Relaxed point defects in BaHf15O31 (P1)

Each is one defect in a periodic cell, named by the atoms that it adds and removes. Nearby atoms may have rearranged, and its site needn't be the most stable one. Unless it was free, the lattice is the bulk crystal's, which may come from another functional.

Ba in place of one O atom (Ba3Hf30O61, charge -2), loosely relaxed in r2SCAN:
94
Lattice="-6.5665 7.9166 0.0075 -0.135 -0.0204 -10.3227 -7.2799 -7.9152 0.0028" pbc="T T T"
Hf -3.886 -3.299 -10.243
Ba -7.032 0.14 -10.183
Hf -10.718 -3.332 -10.09
Ba -7.481 -7.586 -10.046
Hf -7.131 4.167 -9.869
Hf -7.335 -3.767 -9.848
Hf -10.65 0.126 -9.741
Hf -3.774 0.314 -9.657
O -9.044 3.689 -9.085
O -9.205 -4.104 -8.962
O -5.112 4.483 -8.908
O -5.358 -3.594 -8.768
O -3.767 2.187 -8.771
O -10.282 -1.765 -8.73
O -3.594 -1.708 -8.658
O -7.208 -5.428 -8.586
O -7.333 -2.066 -8.58
O -8.897 0.348 -8.55
O -10.833 1.866 -8.645
O -6.904 2.543 -8.603
O -12.258 -0.265 -8.488
O -7.244 5.798 -8.541
O -2.084 0.412 -8.356
O -5.305 0.15 -8.2
Hf -8.919 2.194 -7.776
Hf -9.193 -5.607 -7.643
Hf -5.48 -1.864 -7.548
Hf -5.328 5.996 -7.521
Hf -5.231 2.226 -7.432
Hf -5.625 -5.434 -7.303
Hf -8.888 -1.455 -7.268
Hf -2.072 -1.402 -7.176
O -10.274 2.855 -6.402
O -3.34 2.897 -6.36
O -6.926 -1.11 -6.297
O -5.545 4.066 -6.325
O -5.824 -3.638 -6.205
O -7.492 1.979 -6.223
O -6.705 6.868 -6.238
O -7.723 -5.558 -6.128
O -11.077 -1.757 -6.117
O -8.429 4.712 -6.107
O -8.813 -3.037 -6.011
O -3.985 -1.707 -6.042
O -9.196 0.094 -5.999
O -2.199 0.245 -5.859
O -12.112 1.035 -5.868
O -5.194 1.137 -5.715
Hf -3.808 -3.571 -5.133
Hf -10.745 -3.477 -5.065
Hf -7.452 -7.244 -5.006
Hf -7.112 0.332 -4.969
Hf -6.952 3.461 -5.043
Hf -7.36 -3.862 -4.715
Hf -10.726 0.061 -4.646
Hf -3.739 0.28 -4.5
O -9.277 -4.281 -3.912
O -12.652 -0.481 -3.873
O -5.574 -0.478 -3.855
O -8.857 3.503 -3.925
Ba -7.741 5.819 -3.761
O -5.278 -3.675 -3.671
O -5.218 4.38 -3.702
O -7.06 -5.616 -3.59
O -8.639 0.252 -3.581
O -6.741 2.065 -3.558
O -10.419 -1.731 -3.529
O -7.475 -2.364 -3.383
O -1.688 0.497 -3.448
O -10.779 1.604 -3.354
O -3.878 1.799 -3.273
Hf -5.537 -1.901 -2.487
Hf -9.107 -5.615 -2.381
Hf -8.786 2.036 -2.411
Hf -12.258 -1.861 -2.342
Hf -5.507 -5.338 -2.063
Hf -8.808 -1.398 -2.149
Hf -5.267 2.679 -2.027
O -6.71 6.82 -1.725
Hf -2.314 -0.9 -1.596
O -3.258 3.502 -1.462
O -10.132 3.181 -1.366
O -7.515 -5.186 -1.11
O -9.151 0.391 -1.073
O -7.311 2.68 -1.128
O -5.671 -3.462 -0.984
O -5.544 4.5 -1.046
O -2.369 1.006 -0.875
O -10.952 -1.517 -0.843
O -4.3 -1.298 -0.825
O -11.769 1.123 -0.77
O -8.492 5.258 -0.69
O -8.566 -2.63 -0.624
O -4.903 1.393 -0.633

Ba in place of one O atom (Ba3Hf30O61, charge -4, atomic moments summing to 1.5 μB), relaxed in r2SCAN:
94
Lattice="-6.5665 7.9166 0.0075 -0.135 -0.0204 -10.3227 -7.2799 -7.9152 0.0028" pbc="T T T"
Hf -3.924 -3.283 -10.237
Ba -7.395 -7.687 -10.135
Hf -10.723 -3.191 -10.128
Ba -7.095 0.16 -10.142
Hf -7.117 4.115 -9.856
Hf -7.425 -3.795 -9.808
Hf -3.796 0.217 -9.712
Hf -10.574 0.291 -9.643
O -9.047 3.58 -9.201
O -9.308 -4.208 -8.995
O -5.406 -3.624 -8.766
O -10.133 -1.643 -8.827
O -3.589 -1.775 -8.745
O -4.902 4.411 -8.66
O -7.278 -5.504 -8.568
O -2.042 0.324 -8.564
O -7.119 5.75 -8.586
O -7.418 -2.14 -8.51
O -12.186 -0.263 -8.531
O -10.821 1.948 -8.502
O -3.859 1.927 -8.535
O -6.876 2.607 -8.488
O -5.367 -0.106 -8.399
O -8.849 0.508 -8.369
Hf -1.978 2.17 -7.612
Hf -5.506 -1.871 -7.533
Hf -8.892 2.473 -7.543
Hf -5.28 6.059 -7.472
Hf -2.063 -1.435 -7.43
Hf -5.718 -5.443 -7.275
Hf -5.246 2.569 -7.261
Hf -8.865 -1.342 -7.21
O -8.844 4.472 -6.672
O -6.731 7.009 -6.457
O -3.312 3.103 -6.374
O -6.906 -0.994 -6.305
O -5.852 -3.69 -6.169
O -10.939 -1.626 -6.202
O -7.766 -5.484 -6.094
O -2.274 0.473 -6.061
O -10.375 2.515 -6.108
O -5.534 4.329 -6.09
O -4.08 -1.689 -6.049
O -7.364 2.291 -5.995
O -8.732 -2.892 -5.863
O -12.222 0.952 -5.928
O -9.075 0.171 -5.841
O -5.169 1.17 -5.806
Hf -3.925 -3.7 -5.147
Hf -7.515 -7.24 -5.031
Hf -10.626 -3.342 -5.029
Hf -7.095 0.5 -4.989
Ba -1.895 -1.793 -4.665
Hf -10.759 0.211 -4.707
Hf -7.378 -3.83 -4.603
Hf -6.775 3.756 -4.55
Hf -3.806 0.357 -4.529
O -8.853 3.5 -3.966
O -12.683 -0.473 -3.912
O -9.266 -4.298 -3.816
O -5.634 -0.375 -3.792
O -5.338 -3.675 -3.629
O -10.402 -1.611 -3.616
O -4.867 4.22 -3.59
O -7.063 -5.638 -3.55
O -1.694 0.472 -3.512
O -8.502 0.331 -3.448
O -6.665 2.12 -3.365
O -7.479 -2.314 -3.263
O -10.788 1.608 -3.293
O -3.846 1.755 -3.151
O -7.028 5.221 -2.858
Hf -5.398 -1.874 -2.507
Hf -5.188 6.042 -2.472
Hf -8.741 2.141 -2.405
Hf -1.847 2.175 -2.329
Hf -8.953 -1.311 -2.166
Hf -5.54 -5.299 -2.026
Hf -1.86 -1.288 -1.939
Hf -5.166 2.696 -1.91
O -10.122 3.294 -1.424
O -3.157 3.319 -1.255
O -7.562 -5.25 -1.06
O -5.744 -3.456 -0.963
O -10.951 -1.482 -1.031
O -9.171 0.461 -1.023
O -2.291 0.532 -0.984
O -7.263 2.703 -1.035
O -4.261 -1.367 -0.838
O -5.353 4.501 -0.833
O -8.563 -2.581 -0.644
O -11.715 1.293 -0.636
O -4.889 1.332 -0.572
O -8.407 5.357 -0.473

Ba in place of one O atom (Ba3Hf30O61, charge +3, atomic moments summing to 0.7 μB), loosely relaxed in r2SCAN:
94
Lattice="-6.5665 7.9166 0.0075 -0.135 -0.0204 -10.3227 -7.2799 -7.9152 0.0028" pbc="T T T"
Hf -10.771 -3.452 -10.13
Hf -3.759 -3.168 -10.126
Hf -7.109 4.056 -9.854
Hf -7.349 -3.744 -9.781
Hf -3.829 0.345 -9.631
Ba -0.493 0.309 -9.599
Hf -10.418 -0.05 -9.484
O -9.231 -4.259 -9.075
O -12.247 -0.643 -9.125
O -9.029 3.617 -9.071
O -5.304 -3.559 -8.766
O -3.976 2.15 -8.76
O -5.117 4.383 -8.84
O -3.413 -1.637 -8.725
O -10.197 -1.885 -8.626
O -6.924 2.427 -8.576
O -7.159 -5.382 -8.477
O -5.448 -0.122 -8.518
O -10.851 1.627 -8.471
O -7.411 -2.168 -8.447
O -8.72 0.28 -8.437
O -7.229 5.678 -8.411
O -2.264 0.561 -8.047
Hf -8.839 2.184 -7.655
Hf -5.251 6.001 -7.567
Hf -9.175 -5.458 -7.484
Hf -5.547 -1.834 -7.525
Hf -5.339 2.565 -7.331
Hf -5.579 -5.297 -7.193
Hf -8.828 -1.398 -7.114
Hf -1.993 -1.326 -7.099
O -6.559 7.221 -6.581
O -10.191 3.152 -6.476
O -3.41 2.862 -6.279
O -10.913 -1.599 -6.157
O -6.967 -1.047 -6.166
O -5.52 4.353 -6.184
O -5.819 -3.552 -6.086
O -8.807 -3.145 -6.06
O -3.999 -1.534 -6.138
O -7.446 2.412 -6.068
O -7.681 -5.536 -6.026
O -9.11 0.381 -5.959
O -5.29 1.086 -5.915
O -12.002 1.137 -5.806
O -8.35 5.083 -5.764
O -2.062 0.195 -5.528
Hf -10.682 -3.431 -5.118
Hf -3.664 -3.35 -5.104
Hf -7.375 -7.322 -4.978
Hf -7.184 0.631 -4.991
Hf -3.893 0.252 -4.758
Hf -7.401 -3.761 -4.674
Hf -10.691 0.149 -4.666
Hf -7.051 3.978 -4.63
O -12.531 -0.583 -3.913
O -9.26 -4.279 -3.819
O -8.993 3.577 -3.793
O -5.727 -0.156 -3.67
O -4.935 3.98 -3.739
O -6.964 -5.451 -3.551
O -5.188 -3.416 -3.647
O -10.443 -1.842 -3.63
O -3.449 -1.514 -3.582
O -6.823 2.22 -3.509
O -8.631 0.253 -3.419
O -3.618 1.535 -3.262
O -10.855 1.651 -3.254
O -7.41 -2.264 -3.16
O -7.086 5.473 -3.173
O -1.044 0.336 -3.096
Hf -5.29 -1.709 -2.574
Hf -5.114 5.59 -2.607
Hf -9.052 -5.753 -2.373
Hf -8.863 2.118 -2.357
Hf -5.552 -4.716 -2.177
Hf -9.091 -1.477 -2.203
Hf -2.007 -1.257 -2.113
Hf -5.197 2.416 -2.095
Ba -12.395 0.462 -1.647
O -3.176 3.148 -1.297
O -10.314 3.182 -1.207
O -10.969 -1.797 -1.121
O -3.918 -1.46 -1.067
O -5.468 4.23 -1.068
O -7.272 -5.274 -1.013
O -5.813 -3.053 -0.978
O -9.494 0.341 -1.021
O -7.375 2.494 -1.028
O -2.214 0.47 -0.918
O -4.927 1.017 -0.794
O -8.553 -2.555 -0.606
O -8.234 5.32 -0.629
Ba -7.01 -0.016 -0.001

Ba in place of one O atom (Ba3Hf30O61, charge -1, atomic moments summing to 0.6 μB), loosely relaxed in r2SCAN:
94
Lattice="-6.5665 7.9166 0.0075 -0.135 -0.0204 -10.3227 -7.2799 -7.9152 0.0028" pbc="T T T"
Hf -3.88 -3.305 -10.227
Ba -7.033 0.1 -10.217
Hf -10.718 -3.343 -10.067
Ba -7.483 -7.588 -10.043
Hf -7.137 4.162 -9.87
Hf -7.327 -3.777 -9.84
Hf -10.647 0.119 -9.736
Hf -3.778 0.317 -9.665
O -9.047 3.682 -9.079
O -9.196 -4.111 -8.967
O -5.116 4.476 -8.904
O -5.358 -3.609 -8.754
O -3.772 2.191 -8.779
O -10.259 -1.769 -8.743
O -3.608 -1.709 -8.662
O -7.21 -5.445 -8.578
O -7.325 -2.072 -8.566
O -8.877 0.34 -8.553
O -10.835 1.846 -8.642
O -6.906 2.521 -8.62
O -12.252 -0.303 -8.512
O -7.255 5.79 -8.538
O -2.094 0.408 -8.363
O -5.321 0.147 -8.213
Hf -8.915 2.184 -7.778
Hf -9.195 -5.616 -7.639
Hf -5.481 -1.862 -7.542
Hf -5.354 5.988 -7.512
Hf -5.24 2.223 -7.444
Hf -5.627 -5.419 -7.303
Hf -8.882 -1.452 -7.268
Hf -2.082 -1.391 -7.183
O -10.271 2.832 -6.399
O -3.341 2.898 -6.361
O -6.919 -1.128 -6.271
O -5.544 4.059 -6.324
O -5.811 -3.639 -6.181
O -7.489 1.978 -6.227
O -6.725 6.882 -6.24
O -7.732 -5.526 -6.117
O -11.093 -1.756 -6.114
O -8.435 4.71 -6.115
O -8.824 -3.022 -5.992
O -3.98 -1.697 -6.038
O -9.188 0.089 -5.976
O -2.21 0.273 -5.867
O -12.131 1.031 -5.885
O -5.196 1.124 -5.722
Hf -3.785 -3.578 -5.159
Hf -10.759 -3.484 -5.074
Hf -7.471 -7.22 -5.009
Hf -7.112 0.335 -4.971
Hf -6.952 3.459 -5.041
Hf -7.377 -3.824 -4.703
Hf -10.765 0.073 -4.676
Hf -3.753 0.308 -4.505
O -9.276 -4.235 -3.886
O -12.671 -0.468 -3.878
O -8.849 3.506 -3.924
O -5.584 -0.44 -3.792
Ba -7.745 5.834 -3.791
O -5.223 -3.654 -3.651
O -5.236 4.397 -3.701
O -7.051 -5.584 -3.598
O -6.738 2.069 -3.557
O -10.447 -1.722 -3.53
O -8.581 0.219 -3.53
O -1.698 0.513 -3.45
O -10.766 1.593 -3.362
O -7.44 -2.336 -3.312
O -3.874 1.839 -3.293
Hf -5.445 -1.942 -2.519
Hf -9.106 -5.601 -2.374
Hf -8.786 2.045 -2.417
Hf -12.284 -1.859 -2.344
Hf -8.926 -1.408 -2.169
Hf -5.503 -5.35 -2.056
Hf -5.269 2.689 -2.029
O -6.727 6.823 -1.731
Hf -2.301 -0.901 -1.588
O -10.137 3.173 -1.36
O -3.25 3.508 -1.446
O -7.503 -5.195 -1.104
O -9.143 0.366 -1.08
O -7.316 2.666 -1.128
O -5.67 -3.452 -0.978
O -5.555 4.506 -1.047
O -10.903 -1.549 -0.891
O -2.372 1.004 -0.882
O -4.287 -1.308 -0.843
O -11.763 1.092 -0.787
O -4.913 1.377 -0.653
O -8.493 5.252 -0.686
O -8.495 -2.589 -0.635

Ba in place of one O atom (Ba3Hf30O61, charge -3, atomic moments summing to 1 μB), loosely relaxed in r2SCAN:
94
Lattice="-6.5665 7.9166 0.0075 -0.135 -0.0204 -10.3227 -7.2799 -7.9152 0.0028" pbc="T T T"
Hf -3.94 -3.278 -10.255
Ba -7.397 -7.683 -10.109
Hf -10.724 -3.171 -10.115
Ba -7.094 0.136 -10.15
Hf -7.134 4.129 -9.853
Hf -7.426 -3.785 -9.83
Hf -3.808 0.226 -9.72
Hf -10.563 0.293 -9.632
O -9.06 3.597 -9.201
O -9.304 -4.186 -8.995
O -10.073 -1.623 -8.865
O -5.407 -3.629 -8.782
O -3.599 -1.769 -8.766
O -7.289 -5.505 -8.578
O -3.862 1.954 -8.558
O -4.907 4.433 -8.645
O -7.165 5.75 -8.568
O -7.401 -2.134 -8.514
O -12.177 -0.32 -8.543
O -2.06 0.327 -8.545
O -10.819 1.946 -8.495
O -6.888 2.624 -8.484
O -5.364 -0.077 -8.377
O -8.828 0.518 -8.328
Hf -1.991 2.198 -7.631
Hf -5.505 -1.866 -7.545
Hf -8.885 2.478 -7.545
Hf -2.118 -1.425 -7.417
Hf -5.338 6.05 -7.442
Hf -5.736 -5.428 -7.31
Hf -5.25 2.564 -7.273
Hf -8.848 -1.341 -7.211
O -8.863 4.443 -6.649
O -3.324 3.098 -6.367
O -6.8 6.981 -6.409
O -6.883 -1.011 -6.292
O -5.838 -3.704 -6.182
O -10.952 -1.625 -6.229
O -7.797 -5.472 -6.097
O -4.058 -1.722 -6.082
O -10.373 2.432 -6.064
O -5.556 4.316 -6.085
O -2.3 0.458 -6.034
O -12.288 0.938 -5.995
O -7.369 2.266 -5.98
O -8.731 -2.9 -5.876
O -9.054 0.112 -5.761
O -5.162 1.188 -5.782
Hf -3.931 -3.747 -5.159
Hf -7.554 -7.221 -5.042
Hf -10.612 -3.326 -5.039
Hf -7.081 0.473 -4.971
Hf -10.818 0.251 -4.785
Hf -7.375 -3.826 -4.604
Ba -1.917 -1.827 -4.647
Hf -3.801 0.409 -4.515
Hf -6.768 3.721 -4.537
O -8.834 3.501 -3.954
O -12.699 -0.459 -3.942
O -9.258 -4.274 -3.8
O -5.581 -0.373 -3.77
O -7.068 -5.645 -3.56
O -5.337 -3.704 -3.641
O -10.409 -1.572 -3.64
O -4.842 4.233 -3.592
O -1.698 0.474 -3.509
O -8.368 0.324 -3.353
O -6.605 2.135 -3.367
O -7.462 -2.296 -3.275
O -10.761 1.577 -3.303
O -3.83 1.782 -3.138
O -6.998 5.212 -2.891
Hf -5.392 -1.892 -2.507
Hf -5.151 6.058 -2.505
Hf -8.734 2.135 -2.383
Hf -9.12 -5.718 -2.317
Hf -8.974 -1.302 -2.188
Hf -5.536 -5.328 -2.032
Hf -1.776 -1.255 -1.951
Hf -5.154 2.726 -1.887
O -10.126 3.284 -1.429
O -3.151 3.33 -1.236
O -7.561 -5.262 -1.058
O -10.928 -1.496 -1.065
O -5.744 -3.485 -0.986
O -9.173 0.461 -1.007
O -2.288 0.513 -0.987
O -7.261 2.71 -1.036
O -4.36 -1.36 -0.811
O -5.362 4.532 -0.825
O -8.532 -2.568 -0.669
O -11.715 1.268 -0.638
O -4.898 1.34 -0.572
O -8.419 5.378 -0.501

Ba in place of one Hf atom (Ba3Hf29O62, charge -2), loosely relaxed in r2SCAN:
94
Lattice="-6.5665 7.9166 0.0075 -0.135 -0.0204 -10.3227 -7.2799 -7.9152 0.0028" pbc="T T T"
Ba -7.435 -7.893 -10.29
Ba -7.073 0.079 -10.295
Hf -10.72 -3.305 -10.135
Hf -3.86 -3.318 -10.139
Hf -7.42 -3.83 -9.802
Hf -7.099 4.061 -9.842
Hf -10.643 0.212 -9.672
Hf -3.799 0.26 -9.653
O -9.318 -4.267 -9.028
O -8.999 3.659 -9.008
O -4.984 4.336 -8.789
O -5.397 -3.599 -8.736
O -10.339 -1.738 -8.701
O -3.529 -1.713 -8.696
O -7.229 -5.502 -8.569
O -12.298 -0.203 -8.552
O -1.947 0.353 -8.622
O -10.79 1.865 -8.558
O -6.84 2.473 -8.604
O -7.08 5.758 -8.552
O -7.483 -2.193 -8.465
O -5.444 -0.159 -8.528
O -8.821 0.364 -8.547
O -3.862 1.873 -8.476
Hf -1.901 2.145 -7.64
Hf -8.817 2.186 -7.604
Hf -5.143 6.022 -7.56
Hf -5.584 -1.833 -7.516
Hf -5.637 -5.391 -7.279
Hf -1.977 -1.358 -7.322
Hf -8.873 -1.309 -7.17
Hf -5.282 2.578 -7.213
O -10.308 2.898 -6.37
O -6.969 -0.883 -6.311
O -3.182 2.981 -6.339
O -8.757 4.92 -6.272
O -6.642 6.851 -6.292
O -7.276 2.304 -6.183
O -5.199 4.355 -6.222
O -7.704 -5.541 -6.061
O -5.865 -3.617 -6.128
O -10.851 -1.551 -6.144
O -2.187 0.356 -6.073
O -4.19 -1.505 -6.024
O -9.13 0.448 -6.019
O -12.115 1.047 -5.866
O -8.69 -2.874 -5.817
O -5.092 1.153 -5.761
Hf -3.83 -3.463 -5.172
Hf -10.608 -3.402 -5.101
Hf -7.453 -7.357 -5.021
Hf -7.057 0.675 -4.969
Hf -10.7 0.183 -4.682
Hf -3.756 0.156 -4.653
Hf -7.37 -3.922 -4.621
Ba -7.038 4.57 -4.54
O -12.585 -0.525 -3.923
O -9.236 -4.322 -3.816
O -9.197 3.524 -3.817
O -5.648 -0.411 -3.73
O -5.367 -3.748 -3.646
O -10.374 -1.666 -3.58
O -1.707 0.257 -3.575
O -7.099 -5.744 -3.522
O -3.485 -1.787 -3.55
O -8.568 0.261 -3.535
O -4.693 4.255 -3.484
O -6.752 2.105 -3.389
O -10.827 1.53 -3.227
O -3.823 1.613 -3.232
O -7.426 -2.294 -3.09
Hf -5.419 -2.049 -2.604
Hf -12.226 -1.964 -2.473
Hf -8.802 2.132 -2.435
Hf -1.86 2.132 -2.398
O -6.89 6.254 -2.292
Hf -9.022 -1.329 -2.175
Hf -5.568 -5.356 -1.987
Hf -2.241 -1.249 -2.029
Hf -5.208 2.616 -2.048
O -10.189 3.225 -1.293
O -3.131 3.271 -1.306
O -7.589 -5.306 -1.063
O -9.188 0.408 -1.079
O -7.326 2.709 -1.051
O -5.804 -3.428 -0.964
O -10.932 -1.511 -0.979
O -4.198 -1.463 -0.99
O -2.328 0.472 -1.034
O -5.38 4.463 -0.938
O -11.786 1.142 -0.689
O -8.562 -2.523 -0.597
O -4.875 1.288 -0.643
O -8.446 5.347 -0.533

Ba in place of one Hf atom (Ba3Hf29O62, charge -1, atomic moments summing to 0.9 μB), loosely relaxed in r2SCAN:
94
Lattice="-6.5665 7.9166 0.0075 -0.135 -0.0204 -10.3227 -7.2799 -7.9152 0.0028" pbc="T T T"
Ba -7.434 -7.883 -10.279
Ba -7.083 0.092 -10.269
Hf -10.697 -3.302 -10.122
Hf -3.872 -3.307 -10.142
Hf -7.412 -3.818 -9.801
Hf -7.05 4.061 -9.833
Hf -10.644 0.235 -9.665
Hf -3.789 0.278 -9.641
O -8.971 3.681 -9.056
O -9.312 -4.259 -9.019
O -5.385 -3.577 -8.754
O -3.437 -1.71 -8.79
O -4.99 4.346 -8.817
O -10.355 -1.724 -8.691
O -7.224 -5.488 -8.566
O -1.943 0.377 -8.585
O -10.782 1.909 -8.582
O -6.827 2.466 -8.607
O -7.068 5.763 -8.55
O -7.5 -2.19 -8.458
O -12.29 -0.156 -8.511
O -5.409 -0.202 -8.531
O -8.835 0.385 -8.514
O -3.868 1.889 -8.475
Hf -9.179 -5.749 -7.625
Hf -8.819 2.225 -7.611
Hf -5.152 6.034 -7.566
Hf -5.625 -1.847 -7.495
Hf -5.636 -5.43 -7.27
Hf -1.983 -1.367 -7.316
Hf -8.892 -1.306 -7.162
Hf -5.279 2.579 -7.201
O -10.32 2.867 -6.362
O -6.985 -0.89 -6.306
O -3.195 2.961 -6.32
O -8.756 4.877 -6.31
O -6.649 6.848 -6.285
O -7.282 2.304 -6.19
O -5.195 4.363 -6.233
O -7.707 -5.556 -6.057
O -5.865 -3.637 -6.141
O -10.862 -1.544 -6.128
O -4.164 -1.518 -6.075
O -2.184 0.343 -6.036
O -9.137 0.444 -5.983
O -8.698 -2.888 -5.83
O -12.132 1.019 -5.825
O -5.112 1.14 -5.771
Hf -3.823 -3.476 -5.183
Hf -10.603 -3.41 -5.109
Hf -7.482 -7.362 -5.016
Hf -7.077 0.677 -4.966
Hf -3.783 0.147 -4.673
Hf -10.695 0.167 -4.672
Hf -7.376 -3.93 -4.625
Ba -7.059 4.559 -4.569
O -9.24 -4.327 -3.819
O -12.673 -0.58 -3.842
O -5.664 -0.422 -3.752
O -9.197 3.512 -3.829
O -5.374 -3.754 -3.662
O -3.501 -1.783 -3.582
O -10.382 -1.667 -3.565
O -7.11 -5.748 -3.514
O -1.684 0.222 -3.531
O -8.569 0.261 -3.517
O -4.69 4.233 -3.498
O -6.748 2.1 -3.395
O -10.835 1.51 -3.217
O -3.812 1.581 -3.229
O -7.437 -2.306 -3.095
Hf -5.436 -2.061 -2.625
Hf -12.167 -2.007 -2.454
Hf -8.797 2.138 -2.427
Hf -1.855 2.152 -2.389
O -6.922 6.218 -2.278
Hf -9.01 -1.317 -2.162
Hf -5.206 2.596 -2.061
Hf -5.561 -5.354 -1.993
Hf -2.326 -1.18 -2.047
O -10.177 3.246 -1.3
O -3.136 3.288 -1.309
O -7.585 -5.294 -1.057
O -9.184 0.417 -1.066
O -7.31 2.719 -1.052
O -5.797 -3.419 -0.966
O -10.911 -1.515 -0.972
O -4.171 -1.474 -1.027
O -2.332 0.507 -1.014
O -5.396 4.481 -0.976
O -11.782 1.155 -0.684
O -8.551 -2.513 -0.589
O -4.875 1.282 -0.645
O -8.335 5.407 -0.607

Hf in place of one O atom (Ba2Hf31O61, charge +2, atomic moments summing to 1.3 μB), loosely relaxed in r2SCAN:
94
Lattice="-6.5665 7.9166 0.0075 -0.135 -0.0204 -10.3227 -7.2799 -7.9152 0.0028" pbc="T T T"
Ba -7.382 -7.635 -10.156
Hf -3.797 -3.286 -10.158
Hf -10.781 -3.304 -10.147
Hf -7.081 4.066 -9.796
Hf -7.468 -3.753 -9.749
Hf -3.736 0.189 -9.712
Hf -10.607 0.059 -9.398
O -9.352 -4.261 -9.062
O -8.984 3.639 -9.033
O -5.036 4.315 -8.782
O -5.346 -3.615 -8.748
O -3.434 -1.751 -8.714
O -10.34 -1.822 -8.577
O -5.421 -0.245 -8.64
O -6.868 2.421 -8.555
O -7.226 -5.428 -8.547
O -8.78 0.317 -8.456
O -1.937 0.338 -8.532
O -10.769 1.816 -8.477
O -3.869 1.843 -8.548
O -7.125 5.721 -8.471
O -7.458 -2.182 -8.442
O -12.304 -0.209 -8.401
Hf -5.498 -1.858 -7.551
Hf -8.815 2.198 -7.626
Hf -1.932 2.172 -7.641
Hf -5.259 5.985 -7.491
Hf -5.617 -5.319 -7.254
Hf -5.262 2.537 -7.276
Hf -1.967 -1.335 -7.207
Hf -8.802 -1.377 -7.137
O -10.222 3.041 -6.393
O -3.295 3.069 -6.432
O -6.899 -0.943 -6.28
O -6.609 6.977 -6.241
O -7.701 -5.503 -6.064
O -5.831 -3.57 -6.114
O -3.966 -1.551 -6.142
O -7.357 2.357 -6.065
O -5.503 4.306 -6.138
O -10.976 -1.591 -6.047
O -2.172 0.463 -6.018
O -9.077 0.369 -5.928
O -8.382 4.98 -5.91
O -8.767 -2.885 -5.812
O -12.084 1.103 -5.792
O -5.121 1.114 -5.814
Hf -3.684 -3.385 -5.116
Hf -7.471 -7.28 -4.999
Hf -10.686 -3.452 -5.046
Hf -7.045 0.604 -4.972
Hf -10.719 0.093 -4.818
Hf -7.378 -3.84 -4.696
Hf -3.716 0.212 -4.659
Hf -7.026 3.993 -4.691
O -9.279 -4.296 -3.816
O -8.94 3.606 -3.827
O -5.638 -0.292 -3.697
O -4.995 4.122 -3.675
O -5.225 -3.611 -3.641
O -3.452 -1.655 -3.594
O -7.105 -5.57 -3.527
O -10.494 -1.819 -3.524
O -12.532 -0.31 -3.518
O -1.603 0.313 -3.528
O -6.772 2.254 -3.508
O -8.43 0.247 -3.369
O -10.681 1.621 -3.35
O -3.782 1.654 -3.282
O -7.158 5.539 -3.284
O -7.37 -2.322 -3.15
Hf -5.287 -1.885 -2.597
Hf -5.304 5.739 -2.527
Hf -1.879 2.139 -2.391
Hf -8.74 2.206 -2.405
Hf -8.974 -1.473 -2.314
Hf -5.819 -4.888 -2.056
Hf -2.016 -1.326 -2.122
Hf -5.202 2.515 -2.028
Hf -11.327 0.434 -1.919
O -10.316 3.193 -1.303
O -3.223 3.25 -1.314
O -2.21 0.444 -1.051
O -7.602 -5.129 -1.044
O -3.952 -1.509 -1.048
O -9.456 0.419 -1.048
O -7.298 2.552 -1.03
O -5.47 4.359 -0.992
O -5.876 -3.125 -0.909
O -11.295 -1.444 -0.882
O -4.875 1.099 -0.744
O -8.724 -2.454 -0.587
O -8.268 5.245 -0.649
Ba -7.017 0.045 -0.001

Hf in place of one O atom (Ba2Hf31O61, charge +4), loosely relaxed in r2SCAN:
94
Lattice="-6.5665 7.9166 0.0075 -0.135 -0.0204 -10.3227 -7.2799 -7.9152 0.0028" pbc="T T T"
Ba -7.263 0.108 -10.296
Ba -7.342 -7.72 -10.174
Hf -3.782 -3.242 -10.188
Hf -10.772 -3.254 -10.096
Hf -7.409 -3.753 -9.843
Hf -6.998 4.177 -9.825
Hf -3.774 0.258 -9.729
O -9.305 -4.184 -9.073
Hf -10.608 0.147 -9.15
O -8.921 3.814 -9.084
O -5.402 -3.497 -8.986
O -3.488 -1.669 -8.787
O -5.035 4.377 -8.808
O -7.222 -5.42 -8.614
O -5.437 -0.082 -8.576
O -3.846 1.947 -8.635
O -10.752 2.049 -8.573
O -6.881 2.519 -8.567
O -7.471 -2.129 -8.515
O -10.35 -1.777 -8.468
O -1.952 0.363 -8.529
O -7.079 5.828 -8.5
O -12.325 -0.009 -8.155
O -8.868 0.42 -8.099
Hf -9.208 -5.706 -7.701
Hf -5.495 -1.818 -7.654
Hf -8.801 2.422 -7.618
Hf -5.281 5.995 -7.448
Hf -5.656 -5.498 -7.301
Hf -5.284 2.413 -7.311
Hf -2.003 -1.354 -7.235
Hf -8.731 -1.42 -7.049
O -3.322 2.928 -6.375
O -5.811 -3.671 -6.292
O -6.84 -1.015 -6.283
O -10.273 2.753 -6.256
O -3.958 -1.653 -6.218
O -5.525 4.199 -6.214
O -8.425 4.719 -6.175
O -6.679 6.828 -6.151
O -7.78 -5.576 -6.107
O -2.201 0.358 -6.006
O -7.4 2.206 -6.037
O -8.803 -3.054 -5.89
O -11.071 -1.69 -5.919
O -5.167 1.028 -5.818
O -12.227 1.067 -5.766
O -9.005 -0.03 -5.431
Hf -3.704 -3.486 -5.216
Hf -10.705 -3.544 -5.089
Hf -7.567 -7.356 -4.986
Hf -7.273 -3.938 -4.856
Hf -7.026 0.487 -4.882
Hf -10.889 0.085 -4.772
Hf -7.065 3.933 -4.777
Hf -3.74 0.249 -4.647
O -8.925 3.608 -3.885
O -5.208 -3.786 -3.764
O -3.466 -1.722 -3.696
O -5.021 4.214 -3.722
O -7.202 -5.571 -3.587
O -9.219 -3.882 -3.551
O -7.147 -2.207 -3.646
O -5.547 -0.219 -3.588
O -12.688 -0.26 -3.486
O -1.689 0.322 -3.489
O -6.78 2.24 -3.527
O -3.713 1.86 -3.411
O -10.649 -1.567 -3.28
O -10.679 1.551 -3.28
O -7.212 5.588 -3.314
Hf -5.266 -2.01 -2.714
O -8.495 0.139 -2.741
Hf -8.785 -2.027 -2.618
Hf -5.39 5.78 -2.618
Hf -8.692 2.299 -2.373
Hf -1.852 2.163 -2.333
Hf -5.66 -5.145 -2.178
Hf -2.154 -1.287 -2.174
Hf -5.166 2.55 -2.038
Hf -10.708 0.099 -1.814
O -10.249 3.388 -1.427
O -6.009 -3.229 -1.208
O -3.207 3.234 -1.24
O -7.485 -5.294 -1.07
O -3.973 -1.541 -1.127
O -2.22 0.48 -1.066
O -7.231 2.707 -1.053
O -5.373 4.464 -1.044
O -4.909 1.097 -0.8
O -8.719 -2.482 -0.719
O -8.053 5.505 -0.682
O -11.442 -1.223 -0.53
O -9.568 0.902 -0.497
